Relaxed structures from a DFT study of these cases:
- MoO2Cl2 adsorbed on a full inhibitor layer of 1,3-dimethylimidazol-2-ylidene (bound by IMe + H* → C5H9N2*; 0.7 per nm²) on amorphous SiO2 with 4.1 OH per nm²
- the reaction O-H* + MoO2Cl2 → O-MoO2Cl* + HCl at a full inhibitor layer of 1,3-dimethylimidazol-2-ylidene (bound by IMe + H* → C5H9N2*; 0.7 per nm²) on amorphous SiO2 with 4.1 OH per nm²

They can include metastable forms and reference structures, such as a clean host or a free molecule. Learned potentials proposed many of the starting structures, and made any amorphous part.

A slab (C5Cl2H20MoN2O62Si29), relaxed in r2SCAN+rVV10 with the first 34 atoms held:
121
Lattice="12.0481 0 0 -0.1842 12.0409 0 0 0 27.5" pbc="T T F"
H 6.495 8.504 6
H 1.397 2.37 6.221
H 5.891 4.253 6.189
H 11.44 11.547 6.235
O 0.269 11.591 6.618
O 0.771 2.226 6.933
O 8.161 3.645 7.092
H 10.633 4.226 7.212
Si 6.606 3.958 7.436
Si 6.571 8.685 7.449
Si 0.771 0.764 7.654
O 7.192 10.182 7.743
H 2.94 4.14 7.884
Si 9.444 3.98 8.027
O 5.941 2.668 8.148
O 7.549 7.546 8.092
O 5.076 8.57 8.086
O 2.237 0.405 8.21
O 6.488 5.182 8.481
O 9.145 0.083 8.704
O 11.695 0.874 8.784
O 9.067 5.368 8.81
O 3.884 10.753 8.875
O 9.703 2.679 8.951
Si 7.654 6.183 8.968
Si 7.948 10.878 9
Si 3.326 0.06 9.347
Si 10.2 1.178 9.301
Si 4.285 9.267 9.312
O 8.806 9.659 9.647
O 2.968 8.441 9.835
O 6.863 11.426 10.101
O 5.329 9.28 10.562
O 2.308 11.819 10.685
Si 3.014 4.3 9.33
O 3.028 5.896 9.461
O 4.471 1.162 9.662
Si 5.362 2.514 9.661
O 4.376 3.74 9.994
O 1.798 3.613 10.159
O 7.308 6.452 10.52
Si 2.856 7.021 10.576
O 6.544 2.63 10.772
O 10.359 1.108 10.902
Si 9.188 9.479 11.22
O 1.418 6.773 11.287
O 10.663 10.029 11.503
O 11.733 3.286 11.575
O 4.135 7.034 11.588
Si 1.299 3.324 11.674
O 9.007 7.966 11.725
Si 7.099 11.495 11.708
O 9.046 3.178 11.799
Si 10.459 2.36 11.937
Si 4.978 8.4 11.918
O 7.971 0.865 12.01
Si 7.608 2.434 11.979
Si 7.671 7.074 11.961
Si 2.005 0.29 12.133
O 8.153 10.35 12.11
O 1.965 1.928 12.214
O 0.326 11.814 12.359
O 6.41 7.958 12.518
O 1.722 4.57 12.663
O 5.862 11.354 12.742
Si 1.189 6.121 12.761
Si 11.416 10.608 12.809
O 3.993 9.266 12.861
O 7.987 5.945 13.054
O 0.248 9.35 13.323
O 2.761 11.638 13.263
O 10.744 1.811 13.417
O 11.737 6.142 13.367
O 7.028 2.755 13.455
O 1.973 7.193 13.722
O 10.375 11.248 13.892
Si 3.373 10.293 13.951
H 4.466 3.043 14.14
Si 1.157 8.482 14.344
H 7.955 10.297 14.442
Si 5.945 11.306 14.4
Si 10.259 0.71 14.5
H 2.8 2.564 14.516
Si 8.474 5.934 14.605
O 8.687 0.995 14.742
Si 7.327 1.88 14.823
O 9.709 6.985 14.776
C 3.735 2.923 14.937
Si 11.263 6.561 14.899
O 2.284 9.51 14.873
O 7.121 10.339 14.919
O 6.158 0.777 14.961
O 9.097 4.497 15.033
O 4.553 10.71 14.951
H 5.335 5.264 15.125
O 0.133 7.819 15.408
H 8.454 3.901 15.498
O 7.192 6.346 15.498
N 3.499 4.218 15.56
C 4.361 5.234 15.586
H 4.113 2.227 15.683
O 11.083 0.869 15.874
H 10.787 4.709 15.901
O 11.51 5.357 15.949
H 5.233 7.697 15.875
O 7.302 2.934 16.018
C 2.383 4.56 16.281
N 3.825 6.219 16.309
H 1.538 3.904 16.378
H 7.159 5.995 16.411
H 10.577 1.191 16.634
C 4.47 7.491 16.621
H 3.719 8.277 16.612
C 2.587 5.819 16.752
H 1.95 6.462 17.332
H 4.936 7.427 17.604
O 6.834 4.906 17.743
O 5.313 2.585 17.775
Mo 6.865 3.213 17.981
Cl 8.895 1.928 18.159
Cl 6.913 3.196 20.276

A slab (C5Cl2H20MoN2O62Si29), relaxed in r2SCAN+rVV10 with the first 34 atoms held:
121
Lattice="12.0481 0 0 -0.1842 12.0409 0 0 0 27.5" pbc="T T F"
H 6.495 8.504 6
H 1.397 2.37 6.221
H 5.891 4.253 6.189
H 11.44 11.547 6.235
O 0.269 11.591 6.618
O 0.771 2.226 6.933
O 8.161 3.645 7.092
H 10.633 4.226 7.212
Si 6.606 3.958 7.436
Si 6.571 8.685 7.449
Si 0.771 0.764 7.654
O 7.192 10.182 7.743
H 2.94 4.14 7.884
Si 9.444 3.98 8.027
O 5.941 2.668 8.148
O 7.549 7.546 8.092
O 5.076 8.57 8.086
O 2.237 0.405 8.21
O 6.488 5.182 8.481
O 9.145 0.083 8.704
O 11.695 0.874 8.784
O 9.067 5.368 8.81
O 3.884 10.753 8.875
O 9.703 2.679 8.951
Si 7.654 6.183 8.968
Si 7.948 10.878 9
Si 3.326 0.06 9.347
Si 10.2 1.178 9.301
Si 4.285 9.267 9.312
O 8.806 9.659 9.647
O 2.968 8.441 9.835
O 6.863 11.426 10.101
O 5.329 9.28 10.562
O 2.308 11.819 10.685
Si 3.01 4.296 9.333
O 3.001 5.891 9.469
O 4.47 1.166 9.663
Si 5.363 2.517 9.665
O 4.382 3.749 9.989
O 1.807 3.588 10.163
O 7.311 6.428 10.53
Si 2.847 7.023 10.58
O 6.536 2.633 10.793
O 10.349 1.088 10.903
Si 9.199 9.471 11.216
O 1.41 6.795 11.298
O 10.685 9.995 11.5
O 11.738 3.26 11.567
O 4.136 7.029 11.582
Si 1.304 3.31 11.681
O 9.001 7.957 11.709
Si 7.107 11.485 11.705
O 9.054 3.173 11.773
Si 10.458 2.347 11.927
Si 4.968 8.401 11.911
O 7.947 0.864 12.039
Si 7.615 2.441 11.989
Si 7.659 7.076 11.963
Si 2.01 0.283 12.14
O 8.185 10.364 12.105
O 1.969 1.918 12.234
O 0.331 11.794 12.362
O 6.41 7.993 12.496
O 1.7 4.575 12.653
O 5.862 11.302 12.723
Si 1.166 6.122 12.761
Si 11.436 10.574 12.807
O 3.972 9.252 12.857
O 7.939 6.015 13.136
O 0.264 9.322 13.337
O 2.755 11.621 13.275
O 10.72 1.803 13.415
O 11.709 6.159 13.355
O 7.119 2.783 13.493
O 1.974 7.158 13.742
O 10.394 11.216 13.892
Si 3.363 10.27 13.956
Si 1.165 8.451 14.37
Si 5.945 11.281 14.376
Si 10.297 0.678 14.498
H 8.013 10.432 14.591
Si 8.268 6.368 14.711
O 9.689 7.174 14.73
O 8.726 0.934 14.794
Si 7.385 1.86 14.832
H 5.447 4.561 14.849
H 4.246 5.872 14.835
O 6.193 0.762 14.892
Si 11.184 6.588 14.869
O 2.285 9.491 14.891
O 7.111 10.279 14.896
O 4.556 10.699 14.942
H 7.028 8.205 15.189
C 4.701 5.09 15.439
O 7.09 7.256 15.365
O 0.138 7.772 15.418
O 8.547 5.032 15.544
H 7.957 4.261 15.722
N 3.659 4.146 15.835
O 11.165 0.815 15.85
O 11.296 5.335 15.878
H 4.757 2.294 15.962
H 1.972 5.466 15.995
C 3.834 2.843 16.056
O 7.282 2.849 16.072
C 2.346 4.462 16.091
H 10.448 4.906 16.081
H 1.58 0.546 16.282
H 5.169 5.518 16.323
N 2.668 2.318 16.434
H 3.346 0.355 16.527
C 1.719 3.314 16.46
H 10.724 1.319 16.559
H 0.692 3.129 16.723
C 2.46 0.922 16.801
Cl 9.565 2.713 17.807
H 2.305 0.851 17.877
O 6.162 1.226 17.891
Mo 7.125 2.6 18.106
O 6.112 3.948 18.198
Cl 7.65 2.35 20.325

A slab (C5H20N2O60Si29), relaxed in r2SCAN+rVV10 with the first 34 atoms held:
116
Lattice="12.0481 0 0 -0.1842 12.0409 0 0 0 25" pbc="T T F"
H 6.495 8.504 6
H 1.397 2.37 6.221
H 5.891 4.253 6.189
H 11.44 11.547 6.235
O 0.269 11.591 6.618
O 0.771 2.226 6.933
O 8.161 3.645 7.092
H 10.633 4.226 7.212
Si 6.606 3.958 7.436
Si 6.571 8.685 7.449
Si 0.771 0.764 7.654
O 7.192 10.182 7.744
H 2.94 4.14 7.884
Si 9.444 3.98 8.027
O 5.941 2.668 8.148
O 7.549 7.546 8.092
O 5.076 8.57 8.086
O 2.237 0.405 8.21
O 6.488 5.182 8.481
O 9.145 0.083 8.704
O 11.695 0.874 8.784
O 9.067 5.368 8.81
O 3.884 10.753 8.875
O 9.703 2.679 8.951
Si 7.654 6.183 8.968
Si 7.948 10.878 9.001
Si 3.326 0.06 9.347
Si 10.2 1.178 9.301
Si 4.285 9.267 9.312
O 8.806 9.659 9.647
O 2.968 8.441 9.835
O 6.863 11.426 10.101
O 5.329 9.28 10.562
O 2.308 11.819 10.685
Si 3.021 4.291 9.332
O 3.019 5.887 9.466
O 4.468 1.164 9.661
Si 5.369 2.511 9.663
O 4.391 3.744 9.992
O 1.818 3.578 10.158
O 7.311 6.426 10.528
Si 2.852 7.02 10.573
O 6.552 2.609 10.772
O 10.368 1.104 10.901
Si 9.177 9.461 11.222
O 1.406 6.79 11.271
O 10.655 10.005 11.519
O 11.741 3.283 11.559
O 4.132 7.032 11.585
Si 1.307 3.313 11.674
O 8.997 7.946 11.71
Si 7.107 11.501 11.706
O 9.052 3.182 11.782
Si 10.462 2.369 11.919
Si 4.98 8.394 11.911
O 7.999 0.86 12.013
Si 7.619 2.43 11.981
Si 7.665 7.048 11.977
Si 1.998 0.279 12.135
O 8.147 10.343 12.111
O 1.953 1.915 12.238
O 0.321 11.789 12.364
O 6.415 7.976 12.5
O 1.715 4.58 12.638
Si 1.165 6.124 12.736
O 5.862 11.389 12.739
Si 11.409 10.586 12.82
O 4.006 9.26 12.868
O 7.934 5.975 13.129
O 11.709 6.156 13.321
O 2.742 11.611 13.268
O 10.742 1.825 13.408
O 0.224 9.337 13.375
O 7.057 2.749 13.456
O 1.969 7.175 13.707
O 10.368 11.252 13.896
Si 3.367 10.269 13.954
Si 1.149 8.443 14.365
Si 5.938 11.34 14.391
Si 10.263 0.718 14.478
H 7.962 10.376 14.451
H 4.697 5.791 14.627
Si 8.283 6.257 14.732
O 9.67 7.166 14.684
O 8.713 1.01 14.797
Si 11.154 6.566 14.833
Si 7.355 1.937 14.861
O 2.284 9.48 14.882
O 7.102 10.321 14.883
O 4.542 10.744 14.944
O 6.191 0.795 14.987
H 7.056 8.115 15.139
O 7.103 7.182 15.376
O 0.142 7.721 15.41
O 8.546 4.93 15.54
H 1.754 0.726 15.619
C 4.732 5.434 15.656
O 11.149 0.869 15.838
O 11.175 5.279 15.808
H 7.817 3.872 15.881
N 3.687 4.432 15.864
C 2.333 4.663 15.93
H 10.236 4.948 15.885
H 5.695 4.972 15.857
H 1.919 5.654 15.881
H 4.879 2.654 15.983
C 3.906 3.122 15.966
H 3.477 0.571 16.055
N 2.726 2.508 16.085
O 7.269 2.941 16.078
H 0.683 3.2 16.125
C 1.726 3.454 16.065
C 2.542 1.076 16.281
H 4.579 6.267 16.337
H 10.687 1.26 16.583
H 2.253 0.882 17.313

A slab (C5Cl2H20MoN2O62Si29), relaxed in r2SCAN+rVV10 with the first 34 atoms held:
121
Lattice="12.0481 0 0 -0.1842 12.0409 0 0 0 27.5" pbc="T T F"
H 6.495 8.504 6
H 1.397 2.37 6.221
H 5.891 4.253 6.189
H 11.44 11.547 6.235
O 0.269 11.591 6.618
O 0.771 2.226 6.933
O 8.161 3.645 7.092
H 10.633 4.226 7.212
Si 6.606 3.958 7.436
Si 6.571 8.685 7.449
Si 0.771 0.764 7.654
O 7.192 10.182 7.743
H 2.94 4.14 7.884
Si 9.444 3.98 8.027
O 5.941 2.668 8.148
O 7.549 7.546 8.092
O 5.076 8.57 8.086
O 2.237 0.405 8.21
O 6.488 5.182 8.481
O 9.145 0.083 8.704
O 11.695 0.874 8.784
O 9.067 5.368 8.81
O 3.884 10.753 8.875
O 9.703 2.679 8.951
Si 7.654 6.183 8.968
Si 7.948 10.878 9
Si 3.326 0.06 9.347
Si 10.2 1.178 9.301
Si 4.285 9.267 9.312
O 8.806 9.659 9.647
O 2.968 8.441 9.835
O 6.863 11.426 10.101
O 5.329 9.28 10.562
O 2.308 11.819 10.685
Si 3.024 4.282 9.33
O 3.029 5.878 9.467
O 4.475 1.16 9.663
Si 5.375 2.507 9.667
O 4.392 3.737 10.002
O 1.815 3.554 10.132
O 7.312 6.417 10.54
Si 2.847 7.018 10.564
O 6.558 2.611 10.784
O 10.382 1.107 10.901
O 1.394 6.781 11.245
Si 9.181 9.447 11.216
O 10.671 9.963 11.482
O 11.751 3.286 11.576
O 4.118 7.037 11.589
Si 1.317 3.304 11.657
O 8.979 7.94 11.723
Si 7.112 11.502 11.699
O 9.071 3.172 11.811
Si 10.484 2.354 11.943
Si 4.955 8.408 11.912
O 8.022 0.851 11.992
Si 7.636 2.418 11.988
Si 7.634 7.066 11.99
Si 1.996 0.271 12.137
O 8.141 10.329 12.109
O 1.951 1.907 12.231
O 0.335 11.743 12.359
O 6.389 7.999 12.5
O 1.779 4.575 12.588
Si 1.201 6.108 12.715
O 5.864 11.405 12.728
Si 11.412 10.54 12.797
O 3.985 9.287 12.853
O 7.857 6.04 13.203
H 4.663 4.104 13.269
O 2.755 11.642 13.278
O 10.78 1.796 13.424
O 11.774 6.063 13.351
O 0.206 9.283 13.369
O 7.069 2.714 13.466
O 2.002 7.179 13.663
O 10.325 11.205 13.808
H 7.784 10.15 14.049
Si 3.358 10.285 13.956
H 4.183 5.605 14.093
C 4.556 4.596 14.235
Si 1.172 8.424 14.356
Si 5.936 11.336 14.378
Si 10.28 0.654 14.454
O 9.777 7.139 14.631
H 5.519 4.617 14.743
O 8.735 0.971 14.763
Si 8.348 6.333 14.757
O 7.141 10.303 14.761
Si 7.403 1.909 14.875
Si 11.235 6.506 14.855
O 2.264 9.505 14.865
O 4.54 10.761 14.937
O 6.233 0.769 15.006
N 3.589 3.862 15.048
H 4.482 1.902 15.077
C 3.674 2.566 15.343
O 7.404 7.568 15.387
O 0.217 7.664 15.417
H 2.174 5.403 15.513
C 2.433 4.363 15.599
O 8.477 5.048 15.629
O 11.189 0.774 15.796
H 5.683 7.304 15.782
H 7.777 3.839 15.949
O 11.201 5.249 15.859
H 10.264 4.954 15.986
H 1.453 0.486 16.146
N 2.603 2.225 16.059
O 7.319 2.91 16.09
C 1.804 3.333 16.226
Cl 4.47 7.334 16.279
O 9.363 9.742 16.28
H 3.214 0.264 16.372
H 10.945 0.151 16.489
C 2.356 0.893 16.596
H 0.862 3.301 16.744
Mo 7.974 8.868 16.679
H 2.23 0.961 17.675
Cl 6.452 10.215 17.71
O 8.467 7.89 17.948

A slab (C5ClH19MoN2O62Si29), relaxed in r2SCAN+rVV10 with the first 34 atoms held:
119
Lattice="12.0481 0 0 -0.1842 12.0409 0 0 0 27.5" pbc="T T F"
H 6.495 8.504 6
H 1.397 2.37 6.221
H 5.891 4.253 6.189
H 11.44 11.547 6.235
O 0.269 11.591 6.618
O 0.771 2.226 6.933
O 8.161 3.645 7.092
H 10.633 4.226 7.212
Si 6.606 3.958 7.436
Si 6.571 8.685 7.449
Si 0.771 0.764 7.654
O 7.192 10.182 7.743
H 2.94 4.14 7.884
Si 9.444 3.98 8.027
O 5.941 2.668 8.148
O 7.549 7.546 8.092
O 5.076 8.57 8.086
O 2.237 0.405 8.21
O 6.488 5.182 8.481
O 9.145 0.083 8.704
O 11.695 0.874 8.784
O 9.067 5.368 8.81
O 3.884 10.753 8.875
O 9.703 2.679 8.951
Si 7.654 6.183 8.968
Si 7.948 10.878 9
Si 3.326 0.06 9.347
Si 10.2 1.178 9.301
Si 4.285 9.267 9.312
O 8.806 9.659 9.647
O 2.968 8.441 9.835
O 6.863 11.426 10.101
O 5.329 9.28 10.562
O 2.308 11.819 10.685
Si 3.027 4.286 9.33
O 3.032 5.884 9.457
O 4.472 1.161 9.662
Si 5.373 2.508 9.666
O 4.395 3.741 9.996
O 1.821 3.57 10.148
O 7.309 6.42 10.535
Si 2.855 7.015 10.563
O 6.56 2.608 10.775
O 10.38 1.111 10.901
Si 9.174 9.452 11.221
O 1.413 6.767 11.262
O 10.661 9.968 11.513
O 11.754 3.293 11.575
O 4.127 7.034 11.585
Si 1.322 3.306 11.669
O 8.98 7.942 11.719
Si 7.111 11.506 11.702
O 9.067 3.183 11.788
Si 10.478 2.368 11.929
Si 4.965 8.402 11.91
O 8.014 0.86 12.007
Si 7.632 2.43 11.982
Si 7.639 7.061 11.982
Si 1.983 0.268 12.132
O 8.142 10.339 12.11
O 1.944 1.9 12.233
O 0.313 11.758 12.359
O 6.395 7.988 12.501
O 1.78 4.561 12.626
Si 1.219 6.098 12.733
O 5.86 11.405 12.728
Si 11.397 10.559 12.822
O 3.992 9.273 12.86
O 7.879 6.013 13.172
O 11.78 6.075 13.349
O 2.724 11.613 13.271
O 10.758 1.82 13.416
O 0.208 9.314 13.403
O 7.082 2.746 13.462
O 2.007 7.182 13.68
O 10.322 11.227 13.853
Si 3.356 10.277 13.952
H 7.885 10.282 14.265
Si 1.17 8.426 14.363
Si 5.922 11.356 14.377
Si 10.277 0.695 14.469
O 9.767 7.122 14.635
Si 8.347 6.292 14.728
O 8.73 1.003 14.799
H 4.652 6.155 14.815
Si 11.23 6.505 14.848
O 7.102 10.328 14.831
Si 7.378 1.927 14.862
O 2.289 9.474 14.884
O 4.529 10.768 14.931
O 6.203 0.798 14.99
O 7.353 7.474 15.358
O 0.212 7.662 15.424
O 8.496 5.004 15.601
H 2.045 0.883 15.679
O 11.226 0.866 15.779
C 4.724 5.765 15.831
H 7.77 3.846 15.926
O 11.214 5.244 15.852
N 3.754 4.689 16.013
H 10.282 4.935 15.973
H 5.721 5.369 16.008
H 3.787 0.81 16.055
O 7.26 2.932 16.083
H 5.073 3 16.092
C 4.064 3.394 16.08
C 2.386 4.826 16.072
H 1.906 5.789 16.051
N 2.927 2.7 16.174
H 0.841 3.244 16.228
C 1.864 3.575 16.173
C 2.834 1.255 16.329
H 11.031 0.277 16.513
H 4.515 6.564 16.54
O 9.105 9.613 16.546
Mo 7.727 8.658 16.769
H 2.595 1.013 17.364
Cl 5.955 9.784 17.673
O 8.141 7.622 18.024
